Relaxed surfaces of YCuO3 (Pbcm)

Miller indices refer to the conventional cell with roughly a = 3.8 Å, b = 12.2 Å, c = 5.3 Å. A slab's termination, or an adsorbate's site, needn't be the most stable one. Unless it was free, the lattice is the bulk crystal's, which may come from another functional.

A (111) slab (16 Cu, 48 O and 16 Y atoms), relaxed in r2SCAN+U:
80
Lattice="6.4768 0 0 2.1717 12.5756 0 0 0 26.618" pbc="T T F"
O 1.389 4.728 7.772
O 4.909 6.665 7.83
O 3.835 0.409 7.98
Cu 6.294 5.562 7.99
O 0.612 2.193 8.364
O 1.634 8.456 8.388
O 5.094 10.635 8.635
Y 2.782 6.472 8.651
Y 1.75 0.169 8.776
Cu 1.981 3.3 8.807
Cu 6.666 11.525 8.85
O 3.659 4.155 9.044
Y 4.974 1.986 9.115
Y 5.881 8.514 9.117
O 8.176 12.475 9.262
O 6.873 6.365 9.446
O 3.744 8.165 9.822
Cu 2.326 9.293 9.845
O 2.642 1.955 9.853
O 7.223 10.219 10.068
O 5.78 3.811 10.601
Cu 4.166 4.701 10.762
O 2.738 5.825 10.819
O 3.865 12.22 10.92
O 4.92 1.486 11.321
O 6.002 7.808 11.318
O 2.917 9.885 11.528
Y 7.033 5.658 11.596
Y 8.112 11.931 11.577
Cu 6.304 2.539 11.849
Cu 4.528 10.779 11.788
Y 2.721 1.375 12.076
O 1.416 3.448 12.139
Y 3.779 7.626 12.076
O 4.784 5.496 12.286
O 5.931 11.813 12.286
O 1.599 7.432 12.731
O 0.467 1.153 12.802
Cu 6.679 8.593 12.794
O 5.068 9.491 13.006
O 3.58 3.085 13.612
Cu 1.969 3.983 13.824
O 8.182 11.423 13.816
O 7.05 5.144 13.887
O 2.718 0.763 14.332
O 3.864 7.08 14.332
Y 4.87 4.949 14.542
O 7.233 9.128 14.479
Y 5.927 11.2 14.542
Cu 4.121 1.796 14.83
Cu 2.345 10.036 14.769
Y 0.537 0.644 15.041
Y 1.615 6.918 15.022
O 5.731 2.69 15.09
O 2.647 4.768 15.3
O 3.728 11.09 15.297
O 4.784 0.356 15.698
O 5.911 6.751 15.799
Cu 4.482 7.875 15.856
O 2.868 8.765 16.017
O 1.425 2.357 16.55
Cu 6.323 3.283 16.773
O 4.905 4.411 16.796
O 6.007 10.62 16.765
O 1.776 6.211 17.172
O 0.472 0.1 17.356
Y 2.768 4.062 17.501
Y 3.675 10.59 17.503
O 4.989 8.42 17.574
Cu 1.982 1.051 17.768
Cu 6.668 9.275 17.811
Y 6.898 12.407 17.842
O 3.555 1.94 17.983
Y 5.867 6.104 17.967
O 7.014 4.12 18.23
O 8.036 10.383 18.254
Cu 2.354 7.014 18.628
O 4.814 12.167 18.638
O 3.74 5.911 18.788
O 7.259 7.847 18.846

A (010) slab (4 Cu, 12 O and 4 Y atoms), relaxed in r2SCAN+U:
20
Lattice="3.7504 0 0 0 5.2805 0 0 0 25.5171" pbc="T T F"
O 0.993 0.011 7.599
O 0.993 2.629 7.599
Y 2.887 1.32 7.882
Cu 1.575 3.96 8.665
O 2.468 2.648 9.71
O 2.468 5.273 9.71
Cu 1.561 1.32 10.652
Y 2.833 3.96 11.74
O 0.919 0.059 11.773
O 0.919 2.581 11.773
O 2.831 2.699 13.744
O 2.831 5.221 13.744
Y 0.918 1.32 13.777
Cu 2.19 3.96 14.865
O 1.283 0.007 15.808
O 1.283 2.633 15.808
Cu 2.175 1.32 16.852
Y 0.864 3.96 17.635
O 2.758 2.652 17.919
O 2.758 5.269 17.919

A (021) slab (12 Cu, 36 O and 12 Y atoms), relaxed in r2SCAN+U:
60
Lattice="3.7504 0 0 0 16.1348 0 0 0 27.2765" pbc="T T F"
O 2.318 4.862 8.139
O 0.806 0.533 8.235
O 2.901 8.475 8.254
Cu 2.732 6.693 8.463
O 2.916 3.73 8.824
O 0.951 11.483 8.891
Cu 0.74 15.012 9.055
Y 2.712 1.315 9.199
Y 0.999 9.289 9.266
O 2.629 15.108 9.426
O 1.204 6.891 9.661
Y 2.814 12.275 9.813
Y 0.952 4.533 10.068
O 0.901 2.243 10.312
O 2.891 10.145 10.421
O 0.912 13.667 10.457
O 2.827 5.391 11.056
Cu 1.774 15.128 11.197
Cu 2.141 7.076 11.293
O 2.574 0.616 11.609
O 1.267 8.665 11.673
Cu 1.586 2.154 12.007
Cu 2.166 10.256 12.053
O 2.725 12.037 12.168
O 0.938 3.816 12.279
O 0.968 15.019 12.851
O 2.829 7.049 12.972
Y 2.847 4.715 13.317
Y 0.843 12.775 13.409
O 2.51 2.246 13.625
O 1.241 10.433 13.651
Y 2.907 16.038 13.868
Y 0.903 7.963 13.959
O 0.921 5.629 14.305
O 2.783 13.794 14.426
O 2.812 8.862 14.998
O 1.026 0.642 15.109
Cu 1.584 2.423 15.223
Cu 2.164 10.524 15.27
O 2.484 4.013 15.603
O 1.177 12.062 15.667
Cu 1.609 5.602 15.984
Cu 1.976 13.685 16.08
O 0.923 7.287 16.221
O 2.838 15.146 16.819
O 0.86 2.533 16.855
O 2.85 10.435 16.965
Y 2.798 8.145 17.209
Y 0.936 0.404 17.464
O 2.547 5.788 17.616
O 1.121 13.706 17.851
Y 2.751 3.389 18.011
Y 1.039 11.363 18.077
Cu 3.011 13.802 18.221
O 2.799 1.195 18.385
O 0.835 8.948 18.453
Cu 1.019 5.986 18.814
O 0.849 4.203 19.022
O 2.945 12.145 19.041
O 1.432 7.816 19.138

A (100) slab (12 Cu, 36 O and 12 Y atoms), relaxed in r2SCAN+U:
60
Lattice="5.2805 0 0 0 12.1982 0 0 0 24.718" pbc="T T F"
O 2.718 6.928 7.688
O 5.203 6.928 7.688
O 0.078 11.369 7.688
O 2.562 11.369 7.688
Y 1.32 0.96 7.887
O 0 3.05 7.879
O 2.64 3.05 7.879
Y 3.96 5.139 7.887
Cu 3.96 8.131 8.21
Cu 1.32 10.166 8.21
Cu 3.96 2.177 8.876
Cu 1.32 3.922 8.876
O 0 9.149 9.066
O 2.64 9.149 9.066
Y 1.32 7.166 9.447
Y 3.96 11.132 9.447
O 2.703 1.114 9.621
O 5.218 1.114 9.621
O 0.063 4.985 9.621
O 2.578 4.985 9.621
O 2.697 7.048 11.341
O 5.223 7.048 11.341
O 0.057 11.249 11.341
O 2.583 11.249 11.341
Y 1.32 1.039 11.492
Y 3.96 5.06 11.492
O 0 3.05 11.894
O 2.64 3.05 11.894
Cu 3.96 8.194 11.939
Cu 1.32 10.103 11.939
Cu 3.96 2.095 12.779
Cu 1.32 4.004 12.779
O 0 9.149 12.824
O 2.64 9.149 12.824
Y 1.32 7.138 13.226
Y 3.96 11.16 13.226
O 2.697 0.949 13.377
O 5.223 0.949 13.377
O 0.057 5.15 13.377
O 2.583 5.15 13.377
O 2.703 7.213 15.097
O 5.218 7.213 15.097
O 0.063 11.084 15.097
O 2.578 11.084 15.097
Y 1.32 1.067 15.271
Y 3.96 5.033 15.271
O 0 3.05 15.652
O 2.64 3.05 15.652
Cu 3.96 8.277 15.842
Cu 1.32 10.021 15.842
Cu 3.96 2.032 16.508
Cu 1.32 4.067 16.508
Y 1.32 7.059 16.831
O 0 9.149 16.839
O 2.64 9.149 16.839
Y 3.96 11.238 16.831
O 2.718 0.829 17.03
O 5.203 0.829 17.03
O 0.078 5.27 17.03
O 2.562 5.27 17.03

A (101) slab (16 Cu, 48 O and 16 Y atoms), relaxed in r2SCAN+U:
80
Lattice="6.4768 0 0 0 12.1982 0 0 0 27.4934" pbc="T T F"
O 2.834 5.151 7.624
O 6.019 6.987 7.733
O 5.773 3.247 7.94
Cu 4.217 4.106 7.99
Y 0.715 5.179 8.44
Y 3.931 7.153 8.57
Cu 0.195 8.203 8.933
O 5.102 9.13 8.914
O 4.853 0.949 9.128
O 1.714 7.187 9.105
O 1.605 11.258 9.22
Cu 6.266 2.098 9.313
O 4.803 5.179 9.262
O 1.476 2.992 9.387
Y 2.725 0.93 9.946
Y 5.872 11.14 9.905
O 0.721 9.157 10.444
Cu 2.301 10.101 10.432
O 0.405 1.02 10.634
O 0.621 5.102 10.684
O 3.714 11.206 10.654
O 3.873 7.027 10.774
Cu 2.013 3.947 10.914
O 3.614 3.034 10.961
Y 4.904 5.057 11.533
Y 1.627 7.118 11.476
O 2.909 9.115 11.921
Cu 4.527 8.193 11.977
O 2.707 0.994 12.223
O 2.644 5.06 12.201
O 5.932 7.063 12.222
O 5.969 11.202 12.189
Cu 4.115 2.102 12.475
O 5.719 3.044 12.555
Y 0.509 1.001 12.911
Y 3.755 11.16 12.982
Cu 0.176 10.068 13.428
O 5.053 9.148 13.461
O 1.568 11.205 13.632
O 4.751 0.957 13.719
O 1.707 7.056 13.775
O 4.89 5.105 13.862
O 1.404 3.048 14.033
Cu 6.282 3.969 14.066
Y 2.702 5.061 14.512
Y 5.948 7.1 14.583
O 0.739 9.143 14.939
Cu 2.342 8.201 15.018
O 0.526 0.964 15.272
O 0.489 5.103 15.304
O 3.751 7.094 15.271
O 3.814 11.159 15.292
Cu 1.931 2.094 15.517
O 3.549 3.016 15.572
Y 4.83 1.019 16.017
Y 1.554 11.157 15.961
O 2.843 9.133 16.532
Cu 4.445 10.046 16.579
O 2.585 0.928 16.72
O 2.743 5.107 16.839
O 5.837 11.202 16.809
O 6.053 7.119 16.86
O 5.737 3.058 17.05
Cu 4.157 4.002 17.061
Y 3.732 7.029 17.548
Y 0.586 5.04 17.589
O 4.982 9.091 18.107
Cu 0.191 8.197 18.18
O 1.655 11.278 18.231
O 4.852 5.159 18.273
O 4.744 1.088 18.388
O 1.604 7.048 18.365
Cu 6.263 2.104 18.561
O 1.356 3.031 18.58
Y 2.527 1.054 18.923
Y 5.742 11.278 19.054
Cu 2.241 10.205 19.503
O 0.684 9.347 19.553
O 0.439 0.888 19.761
O 3.623 11.25 19.869

A (152) slab (28 Cu, 84 O and 28 Y atoms), relaxed in r2SCAN+U with the first 57 atoms held:
140
Lattice="9.1732 0 0 -3.0127 16.2887 0 0 0 26.6174" pbc="T T F"
O 0.762 1.8 11.248
Y 3.056 1.743 11.29
O 5.415 1.738 11.319
O -0.774 9.931 11.263
Y 1.584 9.903 11.272
O 3.879 9.868 11.334
Cu 6.648 5.756 11.466
Cu 2.606 16.255 11.621
O 2.332 3.923 11.839
Y 0.037 3.98 11.796
O 6.852 3.985 11.768
Y -1.503 12.109 11.814
O 0.855 12.081 11.823
O 5.375 12.144 11.752
Cu 4.126 13.427 12.001
O -1.964 14.494 12.203
O 2.623 14.494 12.203
O -1.022 6.087 12.5
O 3.565 6.087 12.5
Cu 2.061 7.154 12.702
Y -0.01 0.312 12.907
O 2.348 0.307 12.935
O 6.868 0.37 12.864
Y -1.482 8.472 12.889
O 5.332 8.5 12.88
O 0.812 8.437 12.951
Cu 3.581 4.325 13.082
Cu -0.46 14.825 13.238
Y 6.144 2.549 13.413
O 3.785 2.555 13.385
O 2.309 10.713 13.369
Y 4.603 10.678 13.431
O 6.962 10.65 13.44
O 8.438 2.492 13.456
Cu 1.06 11.996 13.618
O -0.444 13.064 13.82
O 4.143 13.064 13.82
O 0.498 4.656 14.117
O 5.085 4.656 14.117
Cu -1.006 5.723 14.319
Y 4.624 7.042 14.505
O 2.265 7.069 14.497
O 0.789 15.228 14.481
Y 3.083 15.17 14.524
O 6.919 7.007 14.568
O 5.442 15.165 14.552
Cu 0.514 2.895 14.699
Cu 5.646 13.394 14.854
O 0.718 1.124 15.001
Y 3.077 1.119 15.03
Y 1.537 9.247 15.048
O -0.758 9.282 14.986
O 5.372 1.061 15.072
O 3.895 9.219 15.057
Cu 7.166 10.566 15.234
O 1.076 11.633 15.436
O 5.662 11.633 15.436
O -0.807 10.634 7.721
O 1.921 4.29 8.043
O 0.695 12.661 8.048
O 6.77 4.693 8.087
O 5.308 12.869 8.056
Y -1.646 12.84 8.197
Y -0.223 4.785 8.254
Cu 0.899 10.912 8.335
Cu 2.606 2.697 8.392
O 2.372 14.971 8.443
O -0.821 6.903 8.512
O 3.798 6.77 8.558
O -2.247 14.998 8.587
Y 6.06 6.692 8.724
Y 4.622 14.978 8.742
Cu 1.179 16.229 8.795
O 2.758 1.022 8.902
O 7.232 1.014 8.946
O 0.594 9.153 9.227
O 5.177 9.008 9.255
O 2.343 11.207 9.437
Cu -1.022 10.049 9.462
O 3.88 3.238 9.552
Cu 3.473 8.286 9.582
Y 4.647 11.457 9.583
Y 6.209 3.156 9.651
O 8.495 3.166 9.685
Cu 0.517 7.328 9.667
O 6.898 11.317 9.736
Cu 8.66 1.375 10.008
Y 2.993 5.29 10.012
Y 1.549 13.485 10.022
O -0.765 13.58 10.127
O 0.636 5.56 10.153
O 3.851 13.503 10.23
O 5.324 5.338 10.305
Cu -1.993 14.89 10.379
O 1.116 15.849 10.626
O 5.656 15.91 10.624
O 2.066 7.587 10.73
O 6.673 7.52 10.864
Cu 5.267 8.685 11.1
O 2.002 3.304 15.72
O 6.614 3.261 15.76
Cu 5.089 4.302 15.953
O -2.202 13.74 15.992
O -0.788 5.692 16.086
Y 0.05 13.618 16.063
O 3.88 5.621 16.163
Y 1.551 5.631 16.297
O 2.342 13.774 16.273
Cu 6.633 1.518 16.363
Cu 2.597 11.952 16.526
O 5.339 7.921 16.639
Y 6.248 15.808 16.65
O 3.946 16.039 16.629
Y 7.623 7.782 16.697
O 0.754 7.81 16.766
O -0.637 15.629 16.845
Cu 3.988 9.129 16.872
O 2.531 10.202 16.936
O -1.896 10.256 17.1
O 2.925 1.627 17.364
Cu 1.406 2.635 17.391
Y 6.184 12.412 17.612
Y 7.535 4.44 17.67
O 3.929 12.336 17.698
O 7.777 2.016 17.844
O 0.563 4.138 17.765
O 5.288 4.242 17.752
O -0.703 12.406 17.837
Cu 3.466 0.089 18.05
O -0.111 1.484 17.996
Cu -0.292 10.658 17.976
Y 4.665 6.441 18.135
Y 3.396 14.481 18.114
O 2.403 6.435 18.216
O 5.581 14.42 18.237
O 6.933 6.417 18.301
Cu 1.846 8.145 18.261
O 3.696 8.572 18.614
O 0.735 9.492 18.777
O 1.602 15.426 18.931

A (121) slab (16 Cu, 48 O and 16 Y atoms), relaxed in r2SCAN+U:
80
Lattice="6.4768 0 0 -2.1334 13.6453 0 0 0 26.6791" pbc="T T F"
O 3.461 10.63 7.771
O 3.837 1.705 8.262
O 0.742 12.977 8.35
Y 1.436 10.897 8.506
Cu 4.474 0.086 8.785
O 1.507 5.794 8.904
O -0.612 10.185 8.901
Y 1.726 1.245 8.99
O 0.601 3.295 9.028
Cu 4.372 11.174 9.216
O 5.994 0.865 9.4
Cu -0.089 6.45 9.373
O 4.937 7.439 9.52
Cu 2.018 4.209 9.689
O 2.853 12.163 9.71
Y 4.985 2.923 9.751
O 3.684 4.956 10.134
Y 2.842 7.232 10.173
O 1.736 9.375 10.183
O 2.615 2.681 10.473
O 0.539 7.052 10.932
Y -0.564 9.12 10.892
O 1.672 0.223 10.956
O -1.413 11.452 10.967
Cu 0.197 12.257 11.433
Y 3.802 13.427 11.518
O -0.654 4.341 11.595
O 3.775 8.749 11.62
O 4.93 1.932 11.79
Cu 4.191 5.139 11.939
Cu 2.363 9.848 11.854
O 2.762 6.239 12.21
O 0.759 10.692 12.239
O 1.608 13.147 12.162
Y 2.728 1.626 12.492
Cu -0.147 2.822 12.54
Y 0.566 5.922 12.941
O 1.453 3.628 13.049
O 0.476 1.247 13.134
O -0.458 8.055 13.096
O 3.868 12.399 13.545
O 4.801 5.59 13.584
O 2.89 10.017 13.63
Y 3.778 7.723 13.738
Cu 4.491 10.823 14.139
Y 1.616 12.019 14.187
O 3.584 2.953 14.44
O 2.736 0.498 14.517
O 1.582 7.407 14.469
Cu 0.152 8.507 14.74
Cu 1.981 3.797 14.825
O -0.587 11.713 14.889
O 0.568 4.896 15.059
O 4.997 9.305 15.085
Y 0.541 0.218 15.161
Cu 4.146 1.388 15.246
O 5.757 2.193 15.712
O 3.805 6.593 15.747
O 2.672 13.422 15.723
Y 4.907 4.526 15.787
O 1.728 10.964 16.206
O 2.608 4.271 16.496
Y 1.502 6.414 16.506
O 0.66 8.689 16.546
Y -0.641 10.722 16.928
O 1.491 1.482 16.969
Cu 2.325 9.436 16.99
O -0.594 6.206 17.159
Cu 4.433 7.195 17.306
O -1.651 12.78 17.279
Cu -0.028 2.472 17.463
O 3.742 10.35 17.651
Y 2.617 12.4 17.689
O 4.955 3.46 17.778
O 2.836 7.851 17.775
Cu -0.131 13.559 17.894
Y 2.907 2.748 18.173
O 3.602 0.669 18.329
O 0.507 11.94 18.417
O 0.882 3.016 18.909

A (152) slab (28 Cu, 84 O and 28 Y atoms), relaxed in r2SCAN+U:
140
Lattice="9.1732 0 0 -3.0127 16.2887 0 0 0 26.3199" pbc="T T F"
O 2.339 9.646 7.55
O -0.636 10.595 7.749
O 1.926 4.243 7.924
O 6.796 4.663 8.092
Cu 1.221 10.997 8.07
O 0.647 12.701 8.123
O 5.295 12.883 8.095
Y -1.628 12.768 8.234
Y -0.198 4.776 8.253
Cu 3.412 8.505 8.326
Cu 2.653 2.721 8.366
O 3.852 6.767 8.446
O 2.361 14.977 8.44
O -0.823 6.862 8.637
Y 6.103 6.661 8.744
O -2.229 14.97 8.652
Y 4.651 14.938 8.774
Cu 1.242 16.245 8.832
O 2.839 1.057 8.908
O 7.219 0.976 8.965
O 4.998 8.92 9.192
O 0.563 9.003 9.437
O 3.891 3.309 9.489
Cu -0.912 10.048 9.496
O 2.356 11.35 9.54
Y 6.236 3.123 9.617
O 8.526 3.105 9.64
Y 4.637 11.466 9.643
O 6.907 11.259 9.71
Cu 0.492 7.252 9.844
Cu 8.662 1.331 10.018
Y 3.02 5.415 10.056
Y 1.517 13.439 10.052
O 0.687 5.456 10.154
O -0.794 13.552 10.193
O 5.307 5.276 10.315
O 3.82 13.563 10.293
Cu -2.008 14.858 10.444
O 1.144 15.821 10.607
O 5.643 15.886 10.675
O 2.053 7.504 10.857
O 6.545 7.454 10.876
Cu 5.087 8.598 11.049
O 0.792 1.748 11.237
Y 3.05 1.732 11.292
O 5.376 1.717 11.292
O -0.844 9.929 11.32
Y 1.607 9.921 11.294
O 3.889 9.916 11.34
Cu 6.605 5.697 11.5
O 2.363 3.903 11.727
O 6.9 3.922 11.703
Cu 2.61 16.237 11.652
Y 0.072 3.934 11.764
O 0.851 12.079 11.82
O 5.364 12.201 11.753
Y -1.51 12.092 11.86
Cu 4.083 13.451 12.065
O -1.963 14.493 12.285
O 2.594 14.516 12.316
O 3.55 6.088 12.442
O -1.035 6.065 12.455
Cu 2.058 7.142 12.686
O 5.337 8.516 12.836
Y 0.009 0.311 12.935
O 2.387 0.299 12.946
O 6.859 0.392 12.886
O 0.81 8.423 12.921
Y -1.486 8.466 12.884
Cu 3.577 4.332 13.012
Cu -0.456 14.818 13.308
O 8.448 2.47 13.434
O 3.746 2.563 13.374
Y 6.124 2.55 13.385
O 2.311 10.727 13.398
Y 4.607 10.684 13.436
O 6.957 10.634 13.484
Cu 1.063 12.008 13.634
O -0.429 13.062 13.878
O 4.155 13.085 13.865
O 0.527 4.634 14.004
O 5.084 4.657 14.035
Cu -0.963 5.699 14.255
O 2.27 7.071 14.5
Y 4.631 7.058 14.46
O 6.93 6.949 14.567
O 0.758 15.247 14.593
Y 3.049 15.216 14.556
O 5.394 15.228 14.617
Cu 0.511 2.913 14.668
Cu 5.689 13.453 14.82
O 0.757 1.144 15.028
Y 3.084 1.13 15.028
O -0.768 9.234 14.98
Y 1.514 9.229 15.026
O 3.964 9.221 15
O 5.342 1.113 15.083
Cu 7.207 10.552 15.271
O 5.749 11.696 15.444
O 1.068 11.646 15.463
O 6.651 3.264 15.645
O 1.976 3.329 15.713
Cu 5.128 4.292 15.876
O -0.699 5.588 16.027
O -2.186 13.874 16.005
O 3.915 5.598 16.127
O 2.434 13.694 16.166
Cu 6.644 1.531 16.302
Y 1.604 5.712 16.268
Y 0.101 13.735 16.264
Cu 2.629 11.898 16.476
O 5.387 7.891 16.61
Y 7.657 7.684 16.677
O 3.768 16.045 16.68
Y 6.058 16.027 16.703
O 0.765 7.801 16.78
Cu 4.033 9.103 16.824
O -0.771 15.842 16.831
O 2.557 10.147 16.883
O -1.877 10.231 17.128
O 3.294 1.805 17.412
O 8.087 1.886 17.355
Cu 1.879 2.905 17.488
Y 7.643 4.212 17.546
Y 6.191 12.489 17.576
O 5.35 4.18 17.668
O 3.943 12.288 17.683
O 0.76 4.173 17.88
O -0.731 12.383 17.874
Cu 3.48 0.141 17.954
Cu -0.291 10.645 17.994
Y 4.749 6.383 18.086
Y 3.318 14.374 18.067
O 6.998 6.267 18.225
O 2.474 6.449 18.197
O 5.498 14.488 18.228
Cu 1.9 8.154 18.25
O 1.195 14.907 18.396
O 3.757 8.555 18.571
O 0.782 9.504 18.77

A (131) slab (20 Cu, 60 O and 20 Y atoms), relaxed in r2SCAN+U:
100
Lattice="6.4768 0 0 0.0383 15.2625 0 0 0 28.4281" pbc="T T F"
O 5.787 4.259 8.208
O 2.762 11.893 8.262
O 1.678 9.533 8.379
Cu 0.169 2.684 8.528
Cu 3.371 10.217 8.533
Y 0.595 11.544 8.937
Y 3.776 4.02 8.993
O 0.606 1.124 9.053
O 4.939 10.832 9.137
O 1.647 3.428 9.179
O 2.688 5.93 9.337
O 5.939 13.413 9.441
O 3.642 8.496 9.565
Y 0.554 5.384 9.925
Y 3.779 13.114 10.002
Cu 4.132 6.755 10.1
Cu 1.987 9.075 10.147
O 3.127 15.239 10.282
O 3.985 2.422 10.459
O 4.747 5.118 10.625
O 1.603 12.617 10.605
O 5.802 7.394 10.655
O 0.597 10.096 10.675
Cu 4.606 0.743 10.914
Y 1.694 1.713 10.978
Cu 0.177 13.611 11.096
Y 4.932 9.645 11.19
O 0.602 3.984 11.644
O 5.094 14.378 11.659
O 5.994 1.525 11.807
O 2.631 9.143 11.844
O 3.884 11.649 11.75
O 1.439 6.39 11.95
Y 4.92 3.518 12.359
Cu 6.326 7.181 12.466
Y 1.662 11.209 12.478
Cu 1.995 4.708 12.557
O 2.659 3.046 12.818
O 0.762 13.453 12.865
O 1.703 0.549 13.002
O 4.922 8.193 13.007
O 5.95 10.776 12.965
O 3.572 5.434 13.226
Cu 2.389 14.177 13.368
Cu 4.558 11.814 13.451
Y 2.741 7.739 13.592
Y 5.95 0.118 13.676
O 2.942 12.53 14.019
O 0.498 7.317 14.144
O 4.883 2.157 14.226
O 3.804 14.943 14.202
O 1.712 9.783 14.284
O 5.745 4.57 14.41
Y 2.699 1.719 14.752
Y 5.946 9.362 14.836
Cu 4.129 5.287 14.977
Cu 6.297 2.923 15.06
O 5.115 11.666 15.202
O 0.469 1.289 15.426
O 3.765 8.907 15.421
O 2.737 6.324 15.463
O 1.448 3.647 15.563
O 6.028 14.055 15.61
Cu 0.215 12.392 15.871
Y 0.548 5.891 15.951
Cu 2.361 9.92 15.962
Y 3.767 13.582 16.069
O 0.771 10.711 16.478
O 2.655 0.313 16.622
O 6.056 7.957 16.584
O 4.803 5.451 16.678
O 3.593 2.722 16.769
O 1.608 13.116 16.785
Y 3.755 7.455 17.238
Cu 2.033 3.489 17.332
Y 0.478 0.125 17.45
Cu 4.043 1.095 17.514
O 0.607 4.483 17.823
O 1.613 7.004 17.753
O 2.885 9.706 17.773
O 3.939 11.982 17.804
O 4.702 14.678 17.969
O 5.56 1.861 18.146
Cu 0.223 8.025 18.282
Cu 4.555 10.345 18.329
Y 4.907 3.987 18.426
Y 1.656 11.716 18.503
O 5.045 8.605 18.863
O 2.748 3.687 18.987
O 5.999 11.17 19.091
O 0.563 13.673 19.249
O 3.747 6.268 19.291
O 1.566 0.714 19.376
Y 4.911 13.08 19.435
Y 1.615 5.556 19.491
Cu 5.316 6.883 19.895
Cu 2.041 14.416 19.9
O 0.532 7.568 20.05
O 5.925 5.207 20.166
O 2.9 12.841 20.22

A (031) slab (16 Cu, 48 O and 16 Y atoms), relaxed in r2SCAN+U with the first 28 atoms held:
80
Lattice="3.7504 0 0 0 19.9937 0 0 0 28.2984" pbc="T T F"
O 0.919 3.071 12.482
O 2.831 6.371 12.524
O 1.283 9.765 12.538
Cu 1.558 18.147 12.472
O 2.468 19.762 12.538
Cu 1.558 1.384 12.604
O 2.831 13.16 12.553
O 0.919 16.46 12.594
Y 2.834 4.154 13.335
Y 0.917 7.473 13.352
O 2.468 1.861 14.149
Cu 2.192 10.242 14.083
O 1.283 11.857 14.149
O 2.831 15.16 14.093
O 0.919 18.46 14.134
O 0.919 5.255 14.164
O 2.831 8.555 14.205
Cu 2.192 13.473 14.215
Y 0.917 16.242 14.946
Y 2.834 19.561 14.963
Cu 1.558 2.337 15.694
O 0.919 7.255 15.704
O 2.831 10.555 15.745
O 0.919 0.65 15.816
O 2.468 3.952 15.76
Cu 1.558 5.568 15.826
O 1.283 13.949 15.76
O 2.831 17.343 15.775
O 3.016 6.844 7.701
O 1.039 10.062 7.678
O 2.618 13.39 7.922
Y 1.086 8.033 8.381
Y 2.914 11.122 8.452
Cu 3.075 5.492 8.908
O 1.193 5.582 9.224
O 0.928 18.885 9.184
O 2.827 2.076 9.323
Cu 1.594 13.948 9.252
O 2.399 15.64 9.331
O 2.937 8.925 9.417
O 0.998 12.248 9.394
Cu 1.533 17.211 9.439
Y 0.959 3.005 10.079
Y 2.819 19.948 10.057
O 2.861 4.471 10.653
Cu 2.009 6.085 10.923
O 2.861 10.964 10.863
O 0.893 14.286 10.929
O 2.491 17.696 10.941
O 0.902 0.971 10.993
O 1.209 7.707 10.971
Cu 2.222 9.285 11.018
Y 0.932 12.071 11.673
Y 2.825 15.343 11.697
Y 0.914 11.698 16.509
Y 2.806 8.337 16.569
O 2.52 5.994 17.335
Cu 2.214 14.441 17.286
O 2.85 19.363 17.309
O 0.938 2.642 17.387
O 0.872 9.553 17.359
O 1.28 16.05 17.372
Cu 2.145 17.675 17.416
O 2.806 12.704 17.504
Y 0.991 0.442 18.113
Y 2.832 3.855 18.163
Cu 1.492 6.459 18.914
O 2.947 14.847 18.866
O 2.281 8.105 18.961
O 1.227 18.2 19.009
O 2.945 1.462 19.12
O 0.931 4.747 19.106
Cu 1.402 9.654 19.077
O 0.969 11.33 19.441
Y 2.914 12.824 19.813
Y 1.056 15.867 19.832
O 2.432 0.461 20.03
Cu 2.823 18.586 20.04
O 1.03 13.783 20.584
O 2.956 16.899 20.651

A (041) slab (16 Cu, 48 O and 16 Y atoms), relaxed in r2SCAN+U:
80
Lattice="3.7504 0 0 0 24.3913 0 0 0 25.8632" pbc="T T F"
O 2.476 1.414 7.878
O 2.811 10.221 8.094
O 0.871 22.501 8.149
O 2.737 19.362 8.326
O 0.935 7.038 8.38
Y 0.925 11.264 8.711
Y 2.757 23.66 8.745
Cu 1.523 5.426 8.881
O 2.844 12.836 8.884
Cu 2.197 17.77 8.85
O 2.361 3.842 8.996
Cu 2.395 14.544 9.04
O 1.494 16.096 8.991
Y 2.824 8.235 9.114
Y 0.846 20.585 9.116
Cu 1.52 2.175 9.159
O 0.871 0.524 9.528
O 0.91 9.352 9.894
O 2.75 21.552 9.98
O 2.482 6.111 10.285
O 1.234 18.384 10.315
O 2.926 14.836 10.727
O 0.862 2.745 10.785
O 1.008 11.675 10.965
O 2.774 23.79 11.135
Y 2.8 3.899 11.394
Cu 1.611 9.98 11.423
Y 0.962 16.149 11.382
Cu 2.11 22.162 11.533
O 2.521 8.381 11.573
O 1.181 20.569 11.732
Y 0.858 0.635 11.803
Cu 1.576 6.798 11.755
Y 2.9 12.801 11.806
Cu 2.147 18.996 11.799
O 0.897 5.163 12.105
O 2.841 17.316 12.077
O 0.979 14.045 12.437
O 2.772 1.794 12.508
O 2.54 10.68 12.858
O 1.21 22.857 13.006
O 0.979 7.352 13.355
O 2.772 19.492 13.426
O 2.853 3.982 13.758
O 0.91 16.221 13.787
Cu 2.175 2.348 14.108
Y 2.893 8.511 14.06
O 2.57 12.967 14.131
Cu 1.603 14.541 14.064
Y 0.851 20.736 14.057
O 1.23 0.764 14.29
Cu 1.64 11.375 14.33
Cu 2.14 23.556 14.441
Y 0.95 5.247 14.469
Y 2.788 17.387 14.481
O 0.976 9.747 14.728
O 2.742 21.861 14.898
O 2.888 6.4 15.078
O 0.824 18.7 15.136
O 2.516 15.153 15.549
O 1.268 3.034 15.578
O 1.001 11.985 15.884
O 2.841 24.185 15.969
O 2.879 8.621 16.336
Y 0.926 0.911 16.75
Cu 2.231 6.97 16.704
Y 2.905 12.952 16.747
Cu 1.356 18.993 16.823
O 1.39 5.303 16.868
O 2.257 17.441 16.872
Cu 2.227 3.72 16.982
Cu 1.553 15.766 17.013
O 0.906 20.701 16.979
Y 0.993 9.876 17.118
Y 2.826 22.273 17.153
O 2.815 2.108 17.484
O 1.013 14.175 17.537
O 2.879 11.036 17.715
O 0.939 23.315 17.769
O 1.274 7.732 17.985
